Relaxed structures: P4/mmm TiAl(101) on Fm-3m Cu(111)

3 cells of TiAl(101) on 8 of Cu(111), with [10-1] along [10-1]; the film is strained by +3.9% and +2.3% in the plane and −1.1% along its normal. The learned potential PET-MAD placed the film on the substrate, for up to three pairs of terminations. DFT then relaxed up to 6 Å on each side of the interface, with the rest of the substrate held and the rest of the film rigid, and the same atoms of each slab alone.

The interface (15 Al, 48 Cu and 15 Ti atoms), relaxed in r2SCAN+rVV10:
78
Lattice="5.0479 0 0 0 8.7432 0 0 0 34.56" pbc="T T F"
Cu 1.262 0.724 6.536
Cu 3.787 0.724 6.536
Cu 0.001 2.909 6.536
Cu 2.525 2.909 6.536
Cu 1.262 5.095 6.536
Cu 3.787 5.095 6.536
Cu 0.001 7.281 6.536
Cu 2.525 7.281 6.536
Cu 0 1.452 8.563
Cu 2.524 1.452 8.563
Cu 1.262 3.638 8.563
Cu 3.786 3.638 8.563
Cu 0 5.824 8.563
Cu 2.524 5.824 8.563
Cu 1.262 8.009 8.563
Cu 3.786 8.009 8.563
Cu 0.005 0.002 10.596
Cu 2.529 0.002 10.596
Cu 1.267 2.188 10.596
Cu 3.791 2.188 10.596
Cu 0.005 4.374 10.596
Cu 2.529 4.374 10.596
Cu 1.267 6.559 10.596
Cu 3.791 6.559 10.596
Cu 1.26 0.731 12.633
Cu 3.787 0.747 12.641
Cu 0.011 2.925 12.649
Cu 1.263 5.109 12.648
Cu 2.536 7.291 12.645
Cu 2.534 2.924 12.654
Cu 3.788 5.104 12.653
Cu 0.003 7.292 12.653
Cu 2.491 1.446 14.682
Cu 0.013 1.454 14.681
Cu 3.813 3.62 14.707
Cu 1.283 3.658 14.705
Cu 2.523 5.826 14.691
Cu 5.035 5.824 14.705
Cu 1.281 8 14.692
Cu 3.79 8.063 14.683
Cu 3.732 2.08 16.7
Cu 3.741 6.681 16.69
Cu 0.096 0.005 16.755
Cu 2.507 0.007 16.849
Cu 1.205 2.267 16.763
Cu 0.021 4.387 16.812
Cu 2.655 4.386 16.757
Cu 1.226 6.489 16.773
Al 1.549 4.402 18.901
Ti 4.094 0.033 19.016
Al 1.613 1.429 18.97
Ti 4.136 2.972 18.961
Ti 4.122 5.824 18.959
Al 1.603 7.372 18.971
Ti 2.471 0.027 21.234
Al 5.006 1.493 21.213
Ti 2.467 2.946 21.193
Al 5.008 4.399 21.211
Ti 2.465 5.855 21.196
Al 5.003 7.305 21.212
Ti 0.875 0.026 23.488
Al 3.397 1.486 23.49
Ti 0.875 2.94 23.488
Al 3.397 4.4 23.49
Ti 0.875 5.854 23.488
Al 3.397 7.315 23.49
Ti 4.288 0.025 25.75
Ti 4.288 2.94 25.75
Ti 4.288 5.854 25.75
Al 1.767 1.485 25.765
Al 1.767 4.4 25.765
Al 1.767 7.314 25.765
Ti 2.657 0.027 27.972
Ti 2.657 2.941 27.972
Ti 2.657 5.855 27.972
Al 0.163 1.482 28.085
Al 0.163 4.396 28.085
Al 0.163 7.31 28.085

The strained slab of P4/mmm TiAl(101) alone (15 Al and 15 Ti atoms), relaxed in r2SCAN+rVV10:
30
Lattice="5.0479 0 0 0 8.7432 0 0 0 22.4" pbc="T T F"
Al 1.533 1.478 6.597
Al 1.533 4.392 6.597
Al 1.532 7.306 6.598
Ti 4.083 0.021 6.705
Ti 4.083 2.935 6.704
Ti 4.084 5.848 6.705
Ti 2.468 0.022 8.925
Al 4.992 1.479 8.915
Ti 2.469 2.936 8.925
Al 4.992 4.392 8.915
Ti 2.468 5.85 8.925
Al 4.992 7.307 8.915
Ti 0.852 0.02 11.2
Al 3.374 1.48 11.202
Ti 0.852 2.935 11.2
Al 3.374 4.395 11.202
Ti 0.852 5.849 11.2
Al 3.374 7.309 11.202
Ti 4.265 0.02 13.462
Al 1.744 1.48 13.476
Ti 4.265 2.934 13.462
Al 1.744 4.394 13.476
Ti 4.265 5.848 13.462
Al 1.744 7.309 13.476
Ti 2.634 0.021 15.684
Ti 2.634 2.936 15.684
Ti 2.634 5.85 15.684
Al 0.141 1.476 15.796
Al 0.141 4.391 15.796
Al 0.141 7.305 15.796
